Relaxed surfaces of Mo3B2 (P4/mbm)

Miller indices refer to the conventional cell with roughly a = 6.0 Å, c = 3.2 Å. A slab's termination, or an adsorbate's site, needn't be the most stable one. Unless it was free, the lattice is the bulk crystal's, which may come from another functional.

A (211) slab with C added as an adsorbate (B40CMo60), relaxed in RPBE with the first 53 atoms held:
101
Lattice="6.8326 0 0 0.9576 16.512 0 0 0 24.8707" pbc="T T F"
Mo 7.776 16.46 6.183
B 6.014 3.841 6.799
B 3.098 12.101 6.838
Mo 5.559 6.065 6.891
Mo 2.606 14.406 6.923
B 3.268 1.593 6.959
Mo 1.166 5.108 7.037
B 7.173 9.848 6.977
Mo 5.105 13.325 7.039
B 2.155 0.231 7.104
Mo 1.093 2.327 7.177
Mo 5.007 10.634 7.207
Mo 1.477 7.793 7.324
B 6.077 8.514 7.271
B 7.182 14.488 7.269
Mo 5.389 16.024 7.281
B 3.304 6.23 7.407
Mo 3.641 3.9 7.486
Mo 0.722 12.148 7.483
Mo 5.345 1.93 7.92
Mo 2.434 10.184 7.961
Mo 4.099 8.123 8.64
Mo 1.13 16.338 8.735
B 4.465 5.734 8.792
B 1.526 13.983 8.81
B 1.818 3.561 8.931
B 5.717 11.825 8.948
Mo 6.434 4.242 9.118
Mo 6.57 6.98 9.063
Mo 3.488 12.497 9.139
Mo 3.613 15.246 9.11
Mo 2.893 1.417 9.267
Mo 6.799 9.689 9.287
B 0.616 2.126 9.357
B 4.515 10.393 9.375
Mo 2.223 5.881 9.5
B 1.84 8.238 9.491
Mo 6.088 14.131 9.48
B 5.724 16.482 9.491
Mo 3.898 3.805 10.115
Mo 0.958 12.083 10.131
Mo 5.551 1.756 10.763
B 3.041 7.673 10.788
Mo 2.612 10.02 10.79
B 6.912 15.92 10.832
B 0.346 5.486 10.946
B 4.244 13.751 10.964
Mo 4.907 6.161 11.116
Mo 1.97 14.421 11.119
Mo 1.213 0.643 11.185
Mo 5.108 8.899 11.185
Mo 1.414 3.377 11.252
Mo 5.31 11.638 11.254
B 5.973 4.048 11.41
B 3.044 12.317 11.429
B 3.309 1.878 11.543
Mo 0.77 7.771 11.583
B 7.171 10.121 11.583
Mo 4.667 16.046 11.596
Mo 2.432 5.714 12.241
Mo 6.305 13.993 12.252
B 4.508 1.319 12.874
Mo 4.127 3.665 12.9
B 1.54 9.558 12.877
Mo 1.148 11.907 12.864
B 5.7 7.406 12.996
B 2.747 15.673 13.025
Mo 3.419 8.113 13.084
Mo 7.316 16.39 13.077
Mo 6.732 5.304 13.238
Mo 6.627 2.558 13.253
Mo 3.645 10.823 13.298
Mo 3.771 13.57 13.286
B 4.505 5.978 13.423
B 1.533 14.214 13.397
Mo 2.272 1.461 13.637
B 1.867 3.807 13.576
B 5.727 12.069 13.591
Mo 6.112 9.677 13.739
Mo 0.957 7.612 14.412
Mo 4.906 15.906 14.451
Mo 2.67 5.646 14.897
Mo 6.578 13.904 14.855
Mo 1.898 10.004 15.045
B 6.888 11.571 14.956
Mo 4.882 1.812 15.083
B 3.021 3.303 15.121
B 4.14 9.301 15.104
Mo 5.212 7.171 15.163
Mo 2.159 15.39 15.199
B 0.337 1.065 15.328
Mo 5.123 4.473 15.335
Mo 2.194 12.649 15.31
B 3.052 7.96 15.396
B 6.95 16.246 15.379
Mo 0.769 3.412 15.459
B 7.13 5.704 15.538
Mo 4.607 11.763 15.494
B 4.116 14.11 15.798
Mo 2.603 1.083 16.218
C 3.893 15.591 16.341

A (211) slab with C added as an adsorbate (B40CMo60), relaxed in RPBE with the first 53 atoms held:
101
Lattice="6.8326 0 0 0.9576 16.512 0 0 0 24.8707" pbc="T T F"
Mo 7.776 16.46 6.183
B 6.014 3.841 6.799
B 3.098 12.101 6.838
Mo 5.559 6.065 6.891
Mo 2.606 14.406 6.923
B 3.268 1.593 6.959
Mo 1.166 5.108 7.037
B 7.173 9.848 6.977
Mo 5.105 13.325 7.039
B 2.155 0.231 7.104
Mo 1.093 2.327 7.177
Mo 5.007 10.634 7.207
Mo 1.477 7.793 7.324
B 6.077 8.514 7.271
B 7.182 14.488 7.269
Mo 5.389 16.024 7.281
B 3.304 6.23 7.407
Mo 3.641 3.9 7.486
Mo 0.722 12.148 7.483
Mo 5.345 1.93 7.92
Mo 2.434 10.184 7.961
Mo 4.099 8.123 8.64
Mo 1.13 16.338 8.735
B 4.465 5.734 8.792
B 1.526 13.983 8.81
B 1.818 3.561 8.931
B 5.717 11.825 8.948
Mo 6.434 4.242 9.118
Mo 6.57 6.98 9.063
Mo 3.488 12.497 9.139
Mo 3.613 15.246 9.11
Mo 2.893 1.417 9.267
Mo 6.799 9.689 9.287
B 0.616 2.126 9.357
B 4.515 10.393 9.375
Mo 2.223 5.881 9.5
B 1.84 8.238 9.491
Mo 6.088 14.131 9.48
B 5.724 16.482 9.491
Mo 3.898 3.805 10.115
Mo 0.958 12.083 10.131
Mo 5.551 1.756 10.763
B 3.041 7.673 10.788
Mo 2.612 10.02 10.79
B 6.912 15.92 10.832
B 0.346 5.486 10.946
B 4.244 13.751 10.964
Mo 4.907 6.161 11.116
Mo 1.97 14.421 11.119
Mo 1.213 0.643 11.185
Mo 5.108 8.899 11.185
Mo 1.414 3.377 11.252
Mo 5.31 11.638 11.254
B 5.972 4.045 11.404
B 3.038 12.308 11.425
B 3.303 1.877 11.535
Mo 0.776 7.773 11.589
B 7.177 10.127 11.588
Mo 4.663 16.039 11.604
Mo 2.428 5.711 12.239
Mo 6.319 13.991 12.247
B 4.489 1.316 12.874
Mo 4.128 3.659 12.891
B 1.554 9.572 12.901
Mo 1.178 11.913 12.904
B 5.709 7.394 12.989
B 2.755 15.675 13.01
Mo 3.418 8.112 13.079
Mo 7.314 16.386 13.096
Mo 6.731 5.292 13.231
Mo 6.602 2.551 13.253
Mo 3.665 10.805 13.289
Mo 3.78 13.557 13.252
B 4.505 5.961 13.414
B 1.553 14.242 13.45
Mo 2.246 1.466 13.627
B 1.857 3.813 13.555
B 5.746 12.057 13.576
Mo 6.155 9.692 13.774
Mo 0.961 7.587 14.402
Mo 4.859 15.882 14.439
Mo 2.676 5.637 14.879
B 6.895 11.583 14.943
Mo 6.524 13.899 14.871
B 4.213 9.186 15.029
Mo 4.822 1.78 15.087
B 3.029 3.303 15.096
Mo 5.225 7.133 15.153
Mo 2.021 9.987 15.181
Mo 2.271 15.511 15.188
B 0.255 1.072 15.266
Mo 5.113 4.454 15.335
Mo 0.78 3.394 15.447
B 3.054 7.918 15.393
Mo 2.151 12.781 15.404
B 6.936 16.22 15.4
B 7.13 5.689 15.531
Mo 4.599 11.674 15.543
B 4.181 13.964 15.518
Mo 2.429 1.346 16.193
C 2.826 11.257 16.504

A (211) slab with O added as an adsorbate (B40Mo60O), relaxed in RPBE with the first 53 atoms held:
101
Lattice="6.8326 0 0 0.9576 16.512 0 0 0 24.8707" pbc="T T F"
Mo 7.776 16.46 6.183
B 6.014 3.841 6.799
B 3.098 12.101 6.838
Mo 5.559 6.065 6.891
Mo 2.606 14.406 6.923
B 3.268 1.593 6.959
Mo 1.166 5.108 7.037
B 7.173 9.848 6.977
Mo 5.105 13.325 7.039
B 2.155 0.231 7.104
Mo 1.093 2.327 7.177
Mo 5.007 10.634 7.207
Mo 1.477 7.793 7.324
B 6.077 8.514 7.271
B 7.182 14.488 7.269
Mo 5.389 16.024 7.281
B 3.304 6.23 7.407
Mo 3.641 3.9 7.486
Mo 0.722 12.148 7.483
Mo 5.345 1.93 7.92
Mo 2.434 10.184 7.961
Mo 4.099 8.123 8.64
Mo 1.13 16.338 8.735
B 4.465 5.734 8.792
B 1.526 13.983 8.81
B 1.818 3.561 8.931
B 5.717 11.825 8.948
Mo 6.434 4.242 9.118
Mo 6.57 6.98 9.063
Mo 3.488 12.497 9.139
Mo 3.613 15.246 9.11
Mo 2.893 1.417 9.267
Mo 6.799 9.689 9.287
B 0.616 2.126 9.357
B 4.515 10.393 9.375
Mo 2.223 5.881 9.5
B 1.84 8.238 9.491
Mo 6.088 14.131 9.48
B 5.724 16.482 9.491
Mo 3.898 3.805 10.115
Mo 0.958 12.083 10.131
Mo 5.551 1.756 10.763
B 3.041 7.673 10.788
Mo 2.612 10.02 10.79
B 6.912 15.92 10.832
B 0.346 5.486 10.946
B 4.244 13.751 10.964
Mo 4.907 6.161 11.116
Mo 1.97 14.421 11.119
Mo 1.213 0.643 11.185
Mo 5.108 8.899 11.185
Mo 1.414 3.377 11.252
Mo 5.31 11.638 11.254
B 5.973 4.046 11.407
B 3.036 12.309 11.426
B 3.304 1.878 11.537
Mo 0.775 7.775 11.587
B 7.179 10.122 11.583
Mo 4.663 16.041 11.608
Mo 2.426 5.711 12.24
Mo 6.318 13.996 12.244
B 4.491 1.317 12.879
Mo 4.128 3.663 12.892
B 1.547 9.565 12.888
Mo 1.166 11.924 12.887
B 5.707 7.395 12.99
B 2.759 15.674 13.011
Mo 3.417 8.108 13.079
Mo 7.313 16.381 13.099
Mo 6.733 5.296 13.23
Mo 6.604 2.552 13.26
Mo 3.657 10.815 13.313
Mo 3.773 13.556 13.258
B 4.505 5.969 13.416
B 1.554 14.24 13.442
Mo 2.248 1.462 13.634
B 1.859 3.816 13.559
B 5.751 12.059 13.564
Mo 6.154 9.681 13.757
Mo 0.969 7.617 14.416
Mo 4.865 15.88 14.45
Mo 2.676 5.648 14.885
Mo 6.532 13.884 14.866
B 4.203 9.195 15.018
B 6.878 11.581 14.961
Mo 4.825 1.776 15.09
B 3.036 3.309 15.105
Mo 1.968 10.023 15.101
Mo 5.229 7.14 15.155
Mo 2.277 15.478 15.184
B 0.269 1.056 15.268
Mo 5.119 4.459 15.334
Mo 0.783 3.395 15.447
B 3.065 7.939 15.401
Mo 2.183 12.714 15.359
B 6.942 16.208 15.406
B 7.131 5.695 15.531
Mo 4.625 11.728 15.525
B 4.202 13.97 15.536
Mo 2.434 1.343 16.192
O 2.874 11.257 16.583

A (211) slab with O added as an adsorbate (B40Mo60O), relaxed in RPBE with the first 53 atoms held:
101
Lattice="6.8326 0 0 0.9576 16.512 0 0 0 24.8707" pbc="T T F"
Mo 7.776 16.46 6.183
B 6.014 3.841 6.799
B 3.098 12.101 6.838
Mo 5.559 6.065 6.891
Mo 2.606 14.406 6.923
B 3.268 1.593 6.959
Mo 1.166 5.108 7.037
B 7.173 9.848 6.977
Mo 5.105 13.325 7.039
B 2.155 0.231 7.104
Mo 1.093 2.327 7.177
Mo 5.007 10.634 7.207
Mo 1.477 7.793 7.324
B 6.077 8.514 7.271
B 7.182 14.488 7.269
Mo 5.389 16.024 7.281
B 3.304 6.23 7.407
Mo 3.641 3.9 7.486
Mo 0.722 12.148 7.483
Mo 5.345 1.93 7.92
Mo 2.434 10.184 7.961
Mo 4.099 8.123 8.64
Mo 1.13 16.338 8.735
B 4.465 5.734 8.792
B 1.526 13.983 8.81
B 1.818 3.561 8.931
B 5.717 11.825 8.948
Mo 6.434 4.242 9.118
Mo 6.57 6.98 9.063
Mo 3.488 12.497 9.139
Mo 3.613 15.246 9.11
Mo 2.893 1.417 9.267
Mo 6.799 9.689 9.287
B 0.616 2.126 9.357
B 4.515 10.393 9.375
Mo 2.223 5.881 9.5
B 1.84 8.238 9.491
Mo 6.088 14.131 9.48
B 5.724 16.482 9.491
Mo 3.898 3.805 10.115
Mo 0.958 12.083 10.131
Mo 5.551 1.756 10.763
B 3.041 7.673 10.788
Mo 2.612 10.02 10.79
B 6.912 15.92 10.832
B 0.346 5.486 10.946
B 4.244 13.751 10.964
Mo 4.907 6.161 11.116
Mo 1.97 14.421 11.119
Mo 1.213 0.643 11.185
Mo 5.108 8.899 11.185
Mo 1.414 3.377 11.252
Mo 5.31 11.638 11.254
B 5.975 4.051 11.407
B 3.038 12.312 11.423
B 3.305 1.882 11.54
Mo 0.773 7.775 11.582
B 7.176 10.124 11.582
Mo 4.665 16.043 11.616
Mo 2.428 5.716 12.242
Mo 6.317 13.987 12.257
B 4.489 1.322 12.884
Mo 4.129 3.672 12.888
B 1.547 9.559 12.879
Mo 1.164 11.921 12.875
B 5.702 7.405 12.993
Mo 3.423 8.11 13.082
B 2.761 15.667 13.054
Mo 7.348 16.364 13.121
Mo 6.73 5.304 13.237
Mo 6.599 2.554 13.256
Mo 3.654 10.816 13.299
Mo 3.771 13.559 13.252
B 4.505 5.978 13.42
B 1.556 14.231 13.436
Mo 2.252 1.461 13.628
B 1.859 3.812 13.567
B 5.754 12.06 13.578
Mo 6.126 9.672 13.734
Mo 0.955 7.616 14.409
Mo 4.853 15.862 14.428
Mo 2.674 5.643 14.885
Mo 6.566 13.907 14.891
Mo 1.917 10.013 15.044
B 6.913 11.567 14.963
Mo 4.821 1.775 15.087
B 3.042 3.315 15.089
B 4.142 9.285 15.093
B 0.247 1.084 15.161
Mo 5.217 7.171 15.165
Mo 5.121 4.484 15.321
Mo 2.208 12.694 15.332
Mo 2.285 15.439 15.346
B 3.048 7.953 15.387
B 6.918 16.22 15.393
Mo 0.79 3.399 15.458
B 7.131 5.704 15.536
Mo 4.665 11.718 15.477
B 4.243 13.921 15.545
Mo 2.371 1.245 16.233
O 2.764 16.238 17.171

A (211) slab with O added as an adsorbate (B40Mo60O), relaxed in RPBE with the first 53 atoms held:
101
Lattice="6.8326 0 0 0.9576 16.512 0 0 0 24.8707" pbc="T T F"
Mo 7.776 16.46 6.183
B 6.014 3.841 6.799
B 3.098 12.101 6.838
Mo 5.559 6.065 6.891
Mo 2.606 14.406 6.923
B 3.268 1.593 6.959
Mo 1.166 5.108 7.037
B 7.173 9.848 6.977
Mo 5.105 13.325 7.039
B 2.155 0.231 7.104
Mo 1.093 2.327 7.177
Mo 5.007 10.634 7.207
Mo 1.477 7.793 7.324
B 6.077 8.514 7.271
B 7.182 14.488 7.269
Mo 5.389 16.024 7.281
B 3.304 6.23 7.407
Mo 3.641 3.9 7.486
Mo 0.722 12.148 7.483
Mo 5.345 1.93 7.92
Mo 2.434 10.184 7.961
Mo 4.099 8.123 8.64
Mo 1.13 16.338 8.735
B 4.465 5.734 8.792
B 1.526 13.983 8.81
B 1.818 3.561 8.931
B 5.717 11.825 8.948
Mo 6.434 4.242 9.118
Mo 6.57 6.98 9.063
Mo 3.488 12.497 9.139
Mo 3.613 15.246 9.11
Mo 2.893 1.417 9.267
Mo 6.799 9.689 9.287
B 0.616 2.126 9.357
B 4.515 10.393 9.375
Mo 2.223 5.881 9.5
B 1.84 8.238 9.491
Mo 6.088 14.131 9.48
B 5.724 16.482 9.491
Mo 3.898 3.805 10.115
Mo 0.958 12.083 10.131
Mo 5.551 1.756 10.763
B 3.041 7.673 10.788
Mo 2.612 10.02 10.79
B 6.912 15.92 10.832
B 0.346 5.486 10.946
B 4.244 13.751 10.964
Mo 4.907 6.161 11.116
Mo 1.97 14.421 11.119
Mo 1.213 0.643 11.185
Mo 5.108 8.899 11.185
Mo 1.414 3.377 11.252
Mo 5.31 11.638 11.254
B 5.972 4.048 11.407
B 3.039 12.311 11.424
B 3.311 1.875 11.538
Mo 0.771 7.773 11.585
B 7.176 10.124 11.582
Mo 4.675 16.041 11.605
Mo 2.426 5.709 12.245
Mo 6.317 13.991 12.257
B 4.486 1.312 12.894
Mo 4.121 3.658 12.893
B 1.542 9.559 12.88
Mo 1.157 11.919 12.87
B 5.7 7.403 12.995
B 2.772 15.668 13.015
Mo 3.422 8.107 13.081
Mo 7.339 16.382 13.115
Mo 6.726 5.303 13.237
Mo 6.594 2.557 13.27
Mo 3.644 10.82 13.308
Mo 3.782 13.557 13.253
B 4.5 5.97 13.422
B 1.569 14.238 13.45
Mo 2.23 1.446 13.562
B 1.857 3.796 13.574
B 5.751 12.063 13.58
Mo 6.117 9.673 13.73
Mo 0.954 7.612 14.408
Mo 4.861 15.883 14.458
Mo 2.665 5.642 14.885
Mo 6.573 13.904 14.885
Mo 1.909 10.003 15.044
B 6.91 11.569 14.964
Mo 4.83 1.764 15.097
B 3.021 3.267 15.086
B 4.138 9.284 15.096
Mo 5.211 7.169 15.164
Mo 2.302 15.472 15.204
B 0.286 1.059 15.253
Mo 5.11 4.482 15.317
Mo 2.21 12.688 15.335
B 3.044 7.947 15.388
B 6.955 16.202 15.406
Mo 0.773 3.397 15.47
B 7.118 5.705 15.532
Mo 4.659 11.733 15.48
B 4.21 13.949 15.565
Mo 2.419 1.339 16.388
O 2.52 1.294 18.094
